Relaxed structures from a DFT study of S substituting for Mo at the coincidence interface of tetragonal MoSi2(110) with Si-terminated 3C-SiC(111)

They can include metastable forms and reference structures, such as a clean host or a free molecule. Learned potentials proposed many of the starting structures, and made any amorphous part.

A periodic cell (Mo26SSi54), relaxed in r2SCAN:
81
Lattice="9.6053 0 0 0 9.6053 0 4.8027 4.8027 11.7272" pbc="T T T"
S 9.599 9.574 0.716
Si 1.648 1.639 1.146
Si 7.936 1.64 1.145
Si 4.792 4.783 1.145
Si 1.648 7.928 1.147
Si 7.936 7.928 1.147
Si 4.792 1.588 1.163
Si 1.597 4.783 1.162
Si 7.987 4.783 1.162
Si 4.792 7.979 1.162
Si 3.201 3.192 2.498
Si 6.384 3.192 2.497
Si 9.595 3.17 2.473
Si 3.201 6.374 2.498
Si 6.384 6.374 2.498
Si 9.595 6.396 2.473
Si 3.18 9.585 2.473
Si 6.405 9.585 2.473
Si 9.595 9.586 2.796
Mo 1.6 1.591 3.803
Mo 4.792 1.584 3.782
Mo 7.985 1.59 3.802
Mo 1.593 4.783 3.781
Mo 4.792 4.783 3.785
Mo 7.992 4.783 3.782
Mo 1.6 7.975 3.804
Mo 4.792 7.983 3.781
Mo 7.984 7.975 3.803
Si 3.196 3.187 5.077
Si 6.388 3.187 5.076
Si 9.595 3.187 5.07
Si 3.196 6.38 5.077
Si 6.388 6.38 5.077
Si 9.595 6.38 5.071
Si 3.195 9.586 5.071
Si 6.388 9.586 5.07
Si 9.595 9.585 5.177
Si 4.792 4.783 6.421
Si 7.996 4.783 6.404
Si 11.194 4.783 6.404
Si 4.792 7.987 6.404
Si 7.984 7.974 6.413
Si 11.206 7.974 6.413
Si 4.792 11.184 6.404
Si 7.984 11.196 6.412
Si 11.206 11.196 6.412
Mo 3.193 3.184 7.694
Mo 6.391 3.184 7.694
Mo 9.595 3.179 7.68
Mo 3.193 6.381 7.694
Mo 6.391 6.381 7.694
Mo 9.595 6.387 7.68
Mo 3.188 9.585 7.68
Mo 6.396 9.585 7.68
Mo 9.595 9.585 7.704
Si 4.792 4.783 9.011
Si 8.003 4.783 8.979
Si 11.186 4.783 8.979
Si 4.792 7.994 8.979
Si 7.98 7.971 8.983
Si 11.209 7.971 8.984
Si 4.792 11.177 8.979
Si 7.981 11.2 8.983
Si 11.209 11.2 8.983
Si 6.359 6.349 10.325
Si 12.831 6.349 10.326
Si 9.595 6.4 10.293
Si 6.41 9.585 10.293
Si 9.595 9.586 10.31
Si 12.78 9.586 10.293
Si 6.36 12.82 10.322
Si 9.595 12.77 10.292
Si 12.83 12.82 10.323
Mo 8.04 4.783 11.583
Mo 11.15 4.784 11.583
Mo 4.792 8.03 11.583
Mo 8.003 7.994 11.593
Mo 11.186 7.995 11.593
Mo 4.792 11.139 11.583
Mo 8.003 11.177 11.593
Mo 11.186 11.177 11.593

A periodic cell (C36Mo23SSi84), relaxed in r2SCAN with the first 30 atoms held:
144
Lattice="9.0347 0 0 4.4959 7.8367 0 -0.4958 0.0552 24.0466" pbc="T T T"
Si 1.462 2.623 20.817
Si 4.448 2.596 20.824
Si 2.939 5.212 20.77
Si 4.48 7.847 20.835
Si 7.48 7.832 20.814
Si 10.461 7.825 20.773
Si 7.458 2.603 20.939
Si 5.952 5.205 20.933
Si 8.965 5.215 20.911
C 11.989 6.964 21.324
C 2.941 1.724 21.387
C 5.919 1.68 21.503
C 4.384 4.33 21.497
C 7.455 4.339 21.492
C 10.521 4.354 21.494
C 8.992 6.992 21.493
C 9.02 1.738 21.565
C 5.98 6.989 21.563
Si 11.907 6.914 23.203
Si 2.877 1.684 23.277
Si 9.576 2.962 23.502
Mo 2.838 4.301 23.549
Si 7.32 6.858 23.499
Mo 5.127 0.347 23.55
Mo 0.604 0.367 23.583
Si 7.329 1.659 23.645
Si 5.136 2.99 23.623
Si 5.071 5.556 23.643
Mo 7.377 4.29 23.733
Si 9.638 5.598 23.667
Si 2.216 0.954 1.696
Si 2.244 3.572 1.727
Si 4.491 7.503 1.705
Si 8.997 7.51 1.728
Si 6.733 0.931 1.761
Mo 4.48 2.264 1.77
Mo 9.007 2.269 1.798
Si 6.746 3.577 1.822
Si 4.445 4.883 1.761
Si 8.997 4.881 1.816
Mo 6.736 6.189 1.799
Mo 11.259 6.191 1.796
Mo 1.115 0.306 4.024
Mo 5.631 0.313 4.026
Si 3.376 1.619 3.997
Si 7.896 1.62 4.005
Si 5.605 2.912 4.015
Si 10.13 2.915 4.017
Mo 3.362 4.225 4.023
Mo 7.877 4.233 4.047
Si 5.627 5.542 4.016
Si 10.154 5.547 4.012
Si 7.862 6.837 4.014
Si 12.382 6.837 4.02
Si 2.235 0.957 6.259
Si 6.769 0.964 6.29
Mo 4.508 2.269 6.26
Mo 9.018 2.275 6.26
Si 2.252 3.585 6.26
Si 6.778 3.582 6.288
Si 4.485 4.876 6.275
Si 9.01 4.878 6.296
Mo 6.759 6.184 6.289
Mo 11.268 6.188 6.265
Si 4.493 7.503 6.274
Si 9.025 7.499 6.267
Si 10.123 2.905 8.443
Mo 1.119 0.302 8.503
Mo 5.664 0.309 8.498
Si 3.358 1.639 8.491
Si 5.669 2.928 8.507
Mo 3.358 4.223 8.502
Si 5.655 5.556 8.536
Si 7.891 6.846 8.534
Si 12.402 6.836 8.547
Mo 7.907 4.23 8.595
Si 10.161 5.508 8.592
Si 7.967 1.643 8.656
Mo 4.54 2.293 10.592
Si 2.434 0.898 10.698
Si 6.724 0.913 10.727
Si 4.681 4.911 10.693
Mo 11.295 6.158 10.722
Si 9.083 7.554 10.742
Mo 6.744 6.293 10.777
Si 6.879 3.388 10.942
Si 2.604 3.744 10.879
Si 8.949 5.116 10.94
Si 4.459 7.458 10.929
S 9.955 2.422 11.338
Si 4.426 2.571 13.124
Si 2.89 5.231 13.209
Si 5.99 5.281 13.227
Si 7.367 7.729 13.214
Si 10.468 7.792 13.232
Si 7.414 2.69 13.274
Si 8.942 5.16 13.299
Si 4.422 7.83 13.32
Si 1.4 2.581 13.451
C 4.441 4.345 13.801
C 2.93 1.677 13.853
C 5.944 1.72 13.856
C 8.897 1.744 13.947
C 8.939 6.939 13.854
C 11.954 6.956 13.939
C 10.463 4.332 13.954
C 7.434 4.378 13.993
C 5.896 6.967 14.005
Si 4.445 4.346 15.736
Si 2.941 1.71 15.76
Si 5.955 1.73 15.768
Si 8.934 1.736 15.836
Si 10.459 4.34 15.825
Si 7.443 4.356 15.841
Si 5.927 6.959 15.847
Si 8.941 6.95 15.777
Si 11.96 6.954 15.82
C 1.432 0.875 16.438
C 4.446 0.856 16.397
C 2.946 3.456 16.392
C 5.938 3.47 16.432
C 4.428 6.071 16.442
C 10.444 6.082 16.425
C 7.445 0.859 16.451
C 8.947 3.477 16.472
C 7.445 6.091 16.468
Si 1.446 0.871 18.313
Si 4.452 0.859 18.288
Si 7.464 0.862 18.329
Si 2.946 3.467 18.285
Si 5.951 3.473 18.34
Si 4.439 6.08 18.321
Si 10.449 6.08 18.306
Si 8.947 3.477 18.358
Si 7.449 6.076 18.353
C 1.432 2.611 18.943
C 4.447 2.596 18.938
C 2.928 5.205 18.902
C 4.451 7.834 18.947
C 7.446 7.822 18.941
C 10.448 7.823 18.908
C 7.452 2.585 19.009
C 5.931 5.217 19.003
C 8.963 5.219 18.999

A periodic cell (C36Mo23SSi84), relaxed in r2SCAN with the first 30 atoms held:
144
Lattice="9.0347 0 0 4.4959 7.8367 0 -0.4958 0.0552 24.0466" pbc="T T T"
Si 1.462 2.623 20.817
Si 4.448 2.596 20.824
Si 2.939 5.212 20.77
Si 4.48 7.847 20.835
Si 7.48 7.832 20.814
Si 10.461 7.825 20.773
Si 7.458 2.603 20.939
Si 5.952 5.205 20.933
Si 8.965 5.215 20.911
C 11.989 6.964 21.324
C 2.941 1.724 21.387
C 5.919 1.68 21.503
C 4.384 4.33 21.497
C 7.455 4.339 21.492
C 10.521 4.354 21.494
C 8.992 6.992 21.493
C 9.02 1.738 21.565
C 5.98 6.989 21.563
Si 11.907 6.914 23.203
Si 2.877 1.684 23.277
Si 9.576 2.962 23.502
Mo 2.838 4.301 23.549
Si 7.32 6.858 23.499
Mo 5.127 0.347 23.55
Mo 0.604 0.367 23.583
Si 7.329 1.659 23.645
Si 5.136 2.99 23.623
Si 5.071 5.556 23.643
Mo 7.377 4.29 23.733
Si 9.638 5.598 23.667
Si 2.215 0.949 1.698
Si 2.243 3.567 1.727
Si 4.492 7.5 1.703
Si 8.997 7.507 1.725
Si 6.733 0.927 1.763
Mo 4.479 2.26 1.771
Mo 9.006 2.266 1.801
Si 6.747 3.573 1.819
Si 4.444 4.877 1.762
Si 8.997 4.876 1.817
Mo 6.735 6.184 1.8
Mo 11.26 6.187 1.798
Mo 1.111 0.306 4.027
Mo 5.626 0.303 4.028
Si 3.372 1.611 4.004
Si 7.899 1.612 4.016
Si 5.601 2.9 4.008
Si 10.133 2.906 4.019
Mo 3.36 4.216 4.027
Si 5.628 5.537 4.015
Si 10.156 5.538 4.014
Si 7.863 6.83 4.004
Si 12.383 6.831 4.017
Mo 7.882 4.217 4.051
Si 2.233 0.938 6.272
Si 6.754 0.941 6.266
Mo 9.024 2.248 6.3
Mo 4.497 2.252 6.264
Si 2.252 3.571 6.283
Si 6.767 3.569 6.273
Si 4.482 4.865 6.262
Si 9.009 4.872 6.282
Mo 6.747 6.185 6.264
Mo 11.275 6.179 6.269
Si 4.5 7.489 6.284
Si 9.007 7.481 6.287
Si 5.663 5.537 8.443
Mo 5.651 0.29 8.495
Si 3.364 1.583 8.499
Si 7.895 1.614 8.543
Si 5.628 2.935 8.507
Mo 3.392 4.222 8.518
Mo 7.91 4.219 8.505
Si 10.168 5.527 8.543
Mo 1.123 0.288 8.608
Si 10.129 2.901 8.561
Si 7.832 6.781 8.629
Si 12.431 6.806 8.576
Mo 4.486 2.24 10.61
Si 6.721 3.369 10.729
Mo 11.31 6.155 10.713
Si 9.088 7.5 10.683
Si 6.704 0.91 10.757
Mo 8.939 2.343 10.815
Si 2.151 3.423 10.756
Si 2.329 0.777 10.911
Si 4.198 4.65 10.89
Si 9.077 4.945 10.86
Si 4.372 7.654 10.939
S 6.208 5.465 11.366
Si 4.445 2.581 13.148
Si 2.838 0.062 13.226
Si 1.371 2.617 13.245
Si 7.521 2.596 13.247
Si 8.91 5.2 13.237
Si 2.882 5.26 13.215
Si 10.472 7.794 13.197
Si 4.44 7.807 13.323
Si 5.941 5.218 13.486
C 5.977 1.721 13.838
C 8.894 6.984 13.776
C 2.915 1.78 13.885
C 4.401 4.336 13.885
C 10.43 4.36 13.893
C 11.956 6.968 13.948
C 8.973 1.707 13.983
C 7.453 4.322 13.964
C 5.934 6.967 13.998
Si 8.929 6.968 15.741
Si 5.968 1.733 15.759
Si 8.97 1.731 15.846
Si 2.932 1.752 15.761
Si 4.421 4.343 15.795
Si 7.459 4.333 15.836
Si 10.447 4.348 15.784
Si 11.96 6.967 15.82
Si 5.941 6.973 15.858
C 4.443 0.871 16.374
C 2.92 3.478 16.416
C 5.941 3.471 16.435
C 4.433 6.085 16.446
C 7.453 6.082 16.447
C 10.433 6.094 16.395
C 1.454 0.876 16.456
C 7.459 0.868 16.451
C 8.958 3.476 16.468
Si 1.454 0.872 18.323
Si 4.453 0.864 18.276
Si 7.467 0.867 18.328
Si 2.935 3.477 18.296
Si 5.953 3.473 18.343
Si 4.441 6.089 18.327
Si 7.453 6.075 18.346
Si 10.444 6.087 18.291
Si 8.951 3.479 18.358
C 1.43 2.612 18.948
C 4.443 2.601 18.933
C 2.924 5.217 18.899
C 7.453 7.82 18.937
C 10.448 7.828 18.9
C 7.454 2.588 19.008
C 5.933 5.22 18.999
C 8.965 5.22 18.994
C 4.454 7.839 18.95

A periodic cell (C36Mo23SSi84), relaxed in r2SCAN with the first 30 atoms held:
144
Lattice="9.0347 0 0 4.4959 7.8367 0 -0.4958 0.0552 24.0466" pbc="T T T"
Si 1.462 2.623 20.817
Si 4.448 2.596 20.824
Si 2.939 5.212 20.77
Si 4.48 7.847 20.835
Si 7.48 7.832 20.814
Si 10.461 7.825 20.773
Si 7.458 2.603 20.939
Si 5.952 5.205 20.933
Si 8.965 5.215 20.911
C 11.989 6.964 21.324
C 2.941 1.724 21.387
C 5.919 1.68 21.503
C 4.384 4.33 21.497
C 7.455 4.339 21.492
C 10.521 4.354 21.494
C 8.992 6.992 21.493
C 9.02 1.738 21.565
C 5.98 6.989 21.563
Si 11.907 6.914 23.203
Si 2.877 1.684 23.277
Si 9.576 2.962 23.502
Mo 2.838 4.301 23.549
Si 7.32 6.858 23.499
Mo 5.127 0.347 23.55
Mo 0.604 0.367 23.583
Si 7.329 1.659 23.645
Si 5.136 2.99 23.623
Si 5.071 5.556 23.643
Mo 7.377 4.29 23.733
Si 9.638 5.598 23.667
Si 2.208 0.951 1.693
Si 2.234 3.568 1.719
Si 4.483 7.501 1.694
Si 8.988 7.508 1.72
Si 6.725 0.929 1.757
Mo 4.47 2.262 1.762
Mo 8.997 2.266 1.795
Si 6.738 3.574 1.815
Si 4.436 4.88 1.754
Si 8.989 4.878 1.81
Mo 6.728 6.186 1.794
Mo 11.251 6.188 1.79
Mo 1.096 0.304 4.019
Mo 5.611 0.31 4.009
Si 3.358 1.614 3.989
Si 7.882 1.616 4.004
Si 5.588 2.905 4.003
Si 10.114 2.909 4.003
Mo 3.346 4.216 4.008
Mo 7.864 4.225 4.043
Si 5.61 5.538 3.994
Si 10.137 5.54 3.996
Si 7.846 6.833 4.003
Si 12.367 6.833 4.005
Si 6.742 0.953 6.249
Si 2.218 3.57 6.239
Si 4.469 4.872 6.232
Mo 11.245 6.183 6.235
Si 8.995 7.488 6.248
Si 2.199 0.947 6.254
Mo 4.483 2.255 6.252
Mo 8.998 2.259 6.267
Si 6.756 3.581 6.276
Si 8.991 4.872 6.291
Mo 6.728 6.187 6.26
Si 4.47 7.492 6.274
Mo 3.363 4.186 8.413
Mo 5.643 0.289 8.483
Si 3.342 1.585 8.471
Si 5.638 2.906 8.489
Si 10.117 2.938 8.544
Mo 7.897 4.234 8.546
Si 5.583 5.543 8.513
Si 7.837 6.815 8.483
Si 12.33 6.789 8.501
Mo 1.052 0.28 8.561
Si 7.89 1.617 8.554
Si 10.182 5.539 8.553
Mo 4.517 2.203 10.591
Si 8.987 7.413 10.601
Si 2.338 3.369 10.716
Si 4.655 4.669 10.652
Mo 6.648 6.117 10.734
Si 6.72 0.824 10.806
Si 2.307 0.864 10.79
Mo 9.13 2.351 10.795
Si 6.814 3.438 10.839
Si 8.867 4.979 10.968
Si 4.596 7.667 11.033
S 11.767 5.46 11.401
Si 4.452 2.591 13.131
Si 6.012 0.053 13.224
Si 1.381 2.591 13.227
Si 6.015 5.275 13.214
Si 7.39 7.783 13.234
Si 7.514 2.652 13.288
Si 8.985 5.193 13.302
Si 4.444 7.812 13.383
Si 2.943 5.224 13.496
C 2.929 1.724 13.826
C 8.975 6.981 13.811
C 5.981 1.776 13.883
C 4.494 4.343 13.873
C 8.961 1.723 13.988
C 10.469 4.314 13.969
C 7.478 4.37 13.961
C 5.942 6.962 14.009
C 11.952 6.986 13.989
Si 2.943 1.733 15.74
Si 5.977 1.752 15.783
Si 4.481 4.343 15.787
Si 10.463 4.327 15.835
Si 7.47 4.353 15.827
Si 8.962 6.967 15.762
Si 8.974 1.738 15.856
Si 5.953 6.964 15.855
Si 11.965 6.981 15.859
C 1.461 0.875 16.45
C 4.457 0.873 16.381
C 2.961 3.465 16.404
C 10.452 6.084 16.425
C 7.466 0.879 16.471
C 5.972 3.481 16.459
C 8.961 3.478 16.486
C 4.445 6.084 16.451
C 7.471 6.092 16.455
Si 1.462 0.873 18.319
Si 4.46 0.865 18.281
Si 7.475 0.87 18.342
Si 2.955 3.47 18.292
Si 4.45 6.088 18.33
Si 7.463 6.078 18.349
Si 10.455 6.084 18.308
Si 5.968 3.479 18.355
Si 8.957 3.479 18.367
C 1.442 2.613 18.946
C 4.458 2.6 18.938
C 2.936 5.21 18.901
C 7.46 7.823 18.939
C 10.455 7.828 18.905
C 7.463 2.589 19.021
C 5.942 5.224 19.005
C 8.972 5.221 19.002
C 4.462 7.84 18.952

A slab (C36Mo23SSi84, net moment 1.9 μB), relaxed in r2SCAN with the first 30 atoms held:
144
Lattice="9.0347 0 0 4.4959 7.8367 0 0 0 34.61" pbc="T T F"
Si 11.976 5.209 14.015
Si 10.463 7.821 14.015
Si 9.02 0.008 14.079
Si 4.449 2.593 14.068
Si 10.499 2.619 14.06
Si 7.482 7.828 14.06
Si 7.46 2.6 14.18
Si 5.953 5.201 14.18
Si 8.967 5.21 14.155
C 2.943 1.721 14.632
C 11.991 6.961 14.568
C 5.921 1.676 14.744
C 4.386 4.327 14.744
C 7.457 4.336 14.736
C 10.523 4.35 14.737
C 8.995 6.988 14.737
C 9.022 1.736 14.808
C 5.981 6.987 14.808
Si 11.908 6.913 16.448
Si 2.877 1.683 16.521
Si 9.576 2.962 16.745
Si 7.32 6.857 16.745
Mo 5.128 0.347 16.794
Mo 0.604 0.366 16.828
Mo 2.838 4.3 16.794
Si 7.329 1.659 16.888
Si 5.136 2.991 16.867
Si 5.072 5.556 16.888
Si 9.637 5.598 16.912
Mo 7.377 4.289 16.978
S 8.965 3.472 4.82
Si 4.467 2.644 6.395
Si 7.428 7.805 6.386
Si 10.502 7.808 6.402
Si 8.99 -0.001 6.519
Si 10.385 2.659 6.549
Si 5.966 5.203 6.524
Si 11.983 5.204 6.526
Si 7.572 2.66 6.561
Si 8.97 5.095 6.565
C 2.923 1.75 6.947
C 6.005 1.751 6.971
C 8.964 6.909 6.963
C 4.459 4.337 7.138
C 5.959 6.953 7.114
C 11.979 6.954 7.114
C 8.982 1.713 7.222
C 7.45 4.35 7.232
C 10.495 4.349 7.222
Si 2.941 1.738 8.947
Si 5.989 1.741 8.973
Si 4.46 4.338 9.036
Si 8.961 6.928 8.964
Si 5.96 6.951 9.024
Si 11.978 6.953 9.024
Si 8.983 1.723 9.09
Si 7.459 4.343 9.101
Si 10.482 4.341 9.09
C 4.461 0.857 9.53
C 1.473 0.858 9.64
C 2.958 3.451 9.641
C 4.454 6.084 9.647
C 10.463 6.091 9.639
C 7.467 0.857 9.651
C 5.959 3.458 9.677
C 8.969 3.469 9.707
C 7.466 6.089 9.668
Si 1.468 0.861 11.544
Si 4.463 0.857 11.5
Si 2.953 3.46 11.54
Si 10.461 6.084 11.541
Si 7.474 0.86 11.559
Si 5.966 3.465 11.594
Si 8.961 3.472 11.606
Si 4.455 6.087 11.554
Si 7.461 6.075 11.585
C 11.976 5.207 12.122
C 10.456 7.826 12.121
C 4.456 2.588 12.16
C 7.465 2.579 12.237
C 10.477 2.601 12.171
C 5.943 5.216 12.223
C 8.974 5.217 12.22
C 7.464 7.819 12.158
C 13.497 7.835 12.164
Si 1.71 1.006 18.999
Si 10.773 3.624 19.026
Si 8.492 7.565 19.028
Si 13.022 7.557 19.005
Si 6.228 0.985 19.062
Mo 3.976 2.319 19.074
Mo 8.501 2.321 19.1
Si 6.242 3.631 19.12
Si 3.939 4.935 19.064
Si 8.49 4.934 19.117
Mo 6.229 6.242 19.099
Mo 10.752 6.243 19.101
Mo 0.603 0.359 21.335
Mo 5.116 0.364 21.343
Si 2.861 1.672 21.309
Si 7.388 1.675 21.325
Si 5.088 2.962 21.32
Si 9.616 2.965 21.328
Mo 2.846 4.277 21.343
Si 5.114 5.596 21.324
Si 9.641 5.598 21.316
Si 7.347 6.889 21.327
Si 11.87 6.89 21.325
Mo 7.362 4.285 21.356
Si 1.717 1.014 23.579
Si 6.245 1.015 23.603
Mo 3.981 2.32 23.596
Mo 8.501 2.321 23.586
Si 6.245 3.625 23.59
Si 10.755 3.627 23.605
Si 3.964 4.926 23.585
Si 8.491 4.926 23.59
Mo 6.231 6.24 23.613
Mo 10.75 6.24 23.596
Si 8.497 7.552 23.587
Si 13.011 7.555 23.583
Mo 0.599 0.364 25.836
Mo 7.367 4.276 25.836
Mo 5.138 0.373 25.854
Si 2.868 1.674 25.858
Si 7.415 1.692 25.913
Si 9.586 2.949 25.912
Si 5.096 2.966 25.858
Mo 2.828 4.268 25.854
Si 5.114 5.592 25.88
Si 9.634 5.595 25.86
Si 7.348 6.886 25.879
Si 11.864 6.885 25.858
Mo 3.981 2.32 28.015
Mo 6.232 6.237 28.02
Mo 10.75 6.24 28.016
Si 1.72 0.978 28.064
Si 6.214 0.998 28.117
Si 10.786 3.645 28.117
Si 6.247 3.658 28.063
Si 3.932 4.906 28.135
Si 8.461 4.941 28.064
Si 13.039 7.534 28.063
Si 8.531 7.57 28.134

A slab (C36Mo23SSi84, net moment 8.6 μB), relaxed in r2SCAN with the first 30 atoms held:
144
Lattice="9.0347 0 0 4.4959 7.8367 0 0 0 34.61" pbc="T T F"
Si 11.976 5.209 14.015
Si 10.463 7.821 14.015
Si 9.02 0.008 14.079
Si 4.449 2.593 14.068
Si 10.499 2.619 14.06
Si 7.482 7.828 14.06
Si 7.46 2.6 14.18
Si 5.953 5.201 14.18
Si 8.967 5.21 14.155
C 2.943 1.721 14.632
C 11.991 6.961 14.568
C 5.921 1.676 14.744
C 4.386 4.327 14.744
C 7.457 4.336 14.736
C 10.523 4.35 14.737
C 8.995 6.988 14.737
C 9.022 1.736 14.808
C 5.981 6.987 14.808
Si 11.908 6.913 16.448
Si 2.877 1.683 16.521
Si 9.576 2.962 16.745
Si 7.32 6.857 16.745
Mo 5.128 0.347 16.794
Mo 0.604 0.366 16.828
Mo 2.838 4.3 16.794
Si 7.329 1.659 16.888
Si 5.136 2.991 16.867
Si 5.072 5.556 16.888
Si 9.637 5.598 16.912
Mo 7.377 4.289 16.978
Si 4.469 2.605 6.506
Si 7.476 2.604 6.509
Si 10.484 2.603 6.497
Si 5.964 5.213 6.509
Si 8.971 5.212 6.506
Si 11.987 5.213 6.515
Si 7.46 7.823 6.497
Si 10.472 7.828 6.515
Si 13.486 7.827 6.512
C 2.959 1.731 7.111
C 5.972 1.733 7.138
C 8.983 1.733 7.132
C 4.461 4.343 7.138
C 7.469 4.342 7.14
C 10.478 4.341 7.129
C 5.958 6.955 7.133
C 8.965 6.954 7.129
C 11.98 6.955 7.133
Si 2.959 1.73 9.01
Si 5.973 1.734 9.038
Si 8.983 1.734 9.032
Si 4.462 4.343 9.038
Si 7.467 4.341 9.039
Si 10.474 4.339 9.028
Si 5.959 6.954 9.032
Si 8.961 6.951 9.028
Si 11.979 6.955 9.033
C 4.46 0.86 9.647
C 2.951 3.466 9.647
C 10.469 6.08 9.649
C 1.459 0.862 9.651
C 7.482 0.861 9.663
C 5.968 3.473 9.685
C 8.97 3.472 9.678
C 4.455 6.086 9.664
C 7.46 6.078 9.678
Si 1.461 0.863 11.542
Si 4.463 0.858 11.535
Si 2.951 3.469 11.535
Si 10.466 6.078 11.539
Si 7.483 0.861 11.558
Si 5.969 3.474 11.591
Si 8.961 3.474 11.582
Si 4.456 6.087 11.558
Si 7.458 6.069 11.582
C 11.978 5.209 12.14
C 10.464 7.823 12.14
C 4.457 2.598 12.178
C 7.468 2.582 12.243
C 10.475 2.604 12.176
C 5.942 5.218 12.243
C 8.975 5.215 12.227
C 7.457 7.815 12.176
C 13.499 7.835 12.183
Si 1.71 1.007 18.998
Si 10.773 3.626 19.025
Si 8.493 7.566 19.027
Si 13.023 7.559 19.003
Si 6.227 0.986 19.061
Mo 3.975 2.319 19.075
Mo 8.501 2.323 19.103
Si 6.241 3.632 19.12
Si 3.938 4.935 19.063
Si 8.491 4.935 19.116
Mo 6.23 6.242 19.101
Mo 10.752 6.245 19.101
Mo 0.604 0.361 21.334
Mo 5.117 0.366 21.346
Si 2.86 1.675 21.307
Si 7.387 1.676 21.325
Si 5.086 2.963 21.321
Si 9.617 2.967 21.329
Mo 2.844 4.279 21.345
Si 5.112 5.597 21.322
Si 9.641 5.602 21.312
Si 7.346 6.892 21.325
Si 11.87 6.893 21.322
Mo 7.363 4.287 21.357
Si 1.716 1.015 23.583
Si 6.246 1.02 23.606
Mo 3.976 2.325 23.597
Mo 8.506 2.316 23.588
Si 6.243 3.624 23.582
Si 10.756 3.628 23.611
Si 3.96 4.929 23.578
Si 8.496 4.93 23.581
Mo 6.224 6.249 23.611
Mo 10.756 6.243 23.599
Si 8.497 7.559 23.585
Si 13.013 7.56 23.581
Si 5.09 2.971 25.841
Mo 7.367 4.288 25.79
Si 11.871 6.901 25.843
Mo 0.605 0.367 25.875
Mo 5.133 0.383 25.854
Si 2.859 1.673 25.884
Si 7.42 1.7 25.942
Si 9.581 2.953 25.916
Mo 2.813 4.253 25.886
Si 5.11 5.565 25.863
Si 9.635 5.612 25.856
Si 7.362 6.872 25.858
Mo 3.976 2.26 28.04
Si 6.306 3.504 27.998
Mo 6.268 6.107 27.999
Mo 10.829 6.305 28.008
Si 1.808 0.716 28.072
Si 6.19 1.038 28.117
Si 10.625 3.875 28.131
Si 8.462 4.892 28.062
Si 13.105 7.338 28.071
Si 8.562 7.504 28.134
Si 3.961 4.845 28.156
S 1.957 2.299 29.584
